Relaxed structures from a DFT study of the gas-phase ligand exchange Ir(acac)(CO)2 + BCl3 → IrCl(CO)2 + BCl2OC(CH3)(CHC(CH3)(O)); acac: acetylacetonate

They can include metastable forms and fragments. Learned potentials proposed many of the starting structures.

A free molecule (1 B, 5 C, 2 Cl, 7 H and 2 O atoms, singlet), relaxed in ωB97X-D3(BJ):
17
pbc="F F F"
C 2.509 0.696 0.513
H 2.622 1.262 1.451
H 2.76 1.339 -0.34
H 3.202 -0.157 0.56
C 1.107 0.186 0.436
O 0.783 -0.665 1.349
C 0.209 0.563 -0.565
H 0.501 1.277 -1.332
C -0.999 -0.131 -0.66
C -1.943 0.024 -1.808
H -1.544 0.692 -2.581
H -2.894 0.426 -1.424
H -2.155 -0.966 -2.237
O -1.36 -0.987 0.234
B -0.651 -1.044 1.553
Cl -1.415 0.218 2.653
Cl -0.732 -2.734 2.196

The products' complex (1 B, 7 C, 3 Cl, 7 H, 1 Ir and 4 O atoms, singlet), relaxed in ωB97X-D3(BJ):
23
pbc="F F F"
Ir 1.478 -1.797 -0.034
C -1.023 0.39 -2.348
H -0.767 -0.607 -2.736
H -2.055 0.61 -2.662
H -0.339 1.14 -2.763
C -0.969 0.36 -0.859
O -1.734 -0.537 -0.303
C -0.212 1.24 -0.097
H 0.425 1.981 -0.574
C -0.337 1.204 1.294
C 0.32 2.175 2.208
H 0.782 3.003 1.658
H 1.097 1.624 2.762
H -0.416 2.553 2.933
O -1.073 0.309 1.875
C 2.971 -1.408 -1.042
O 3.899 -1.154 -1.657
C 0.707 -2.735 -1.43
O 0.213 -3.303 -2.296
Cl 2.394 -0.648 1.78
B -1.66 -0.808 1.132
Cl -0.446 -2.309 1.355
Cl -3.255 -1.282 1.805

An intermediate (1 B, 7 C, 3 Cl, 7 H, 1 Ir and 4 O atoms, singlet), relaxed in ωB97X-D3(BJ):
23
pbc="F F F"
Ir 0.983 1.786 1.255
C 2.543 -1.658 -1.06
H 2.547 -2.681 -0.65
H 2.402 -1.743 -2.149
H 3.499 -1.165 -0.845
C 1.402 -0.873 -0.464
O 1.707 0.168 0.15
C 0.084 -1.435 -0.652
H 0.071 -2.441 -1.074
C -1.134 -0.865 -0.414
C -2.415 -1.609 -0.631
H -3.054 -1.047 -1.327
H -2.948 -1.667 0.331
H -2.242 -2.621 -1.018
O -1.259 0.352 0.104
C 1.777 1.149 2.797
O 2.279 0.752 3.744
C 0.416 3.285 2.157
O 0.052 4.22 2.702
Cl -2.688 2.573 0.585
B -1.696 1.56 -0.533
Cl -2.375 1.385 -2.206
Cl 0.051 2.574 -0.804

The reactants' complex (1 B, 7 C, 3 Cl, 7 H, 1 Ir and 4 O atoms, singlet), relaxed in ωB97X-D3(BJ):
23
pbc="F F F"
Ir 0.191 0.978 -1.7
C -0.239 -3.262 -0.73
H 0.006 -3.566 -1.755
H 0.527 -3.651 -0.039
H -1.205 -3.686 -0.421
C -0.264 -1.766 -0.617
O 0.201 -1.105 -1.571
C -0.817 -1.176 0.584
H -1.497 -1.787 1.179
C -0.448 0.033 1.082
C -1.009 0.603 2.342
H -0.211 0.801 3.069
H -1.485 1.568 2.11
H -1.747 -0.083 2.777
O 0.454 0.786 0.406
C -0.215 0.957 -3.487
O -0.484 0.926 -4.598
C 0.149 2.832 -1.738
O 0.112 3.971 -1.765
Cl 2.313 0.38 2.387
B 1.669 1.482 1.075
Cl 2.883 1.655 -0.291
Cl 1.115 3.108 1.699
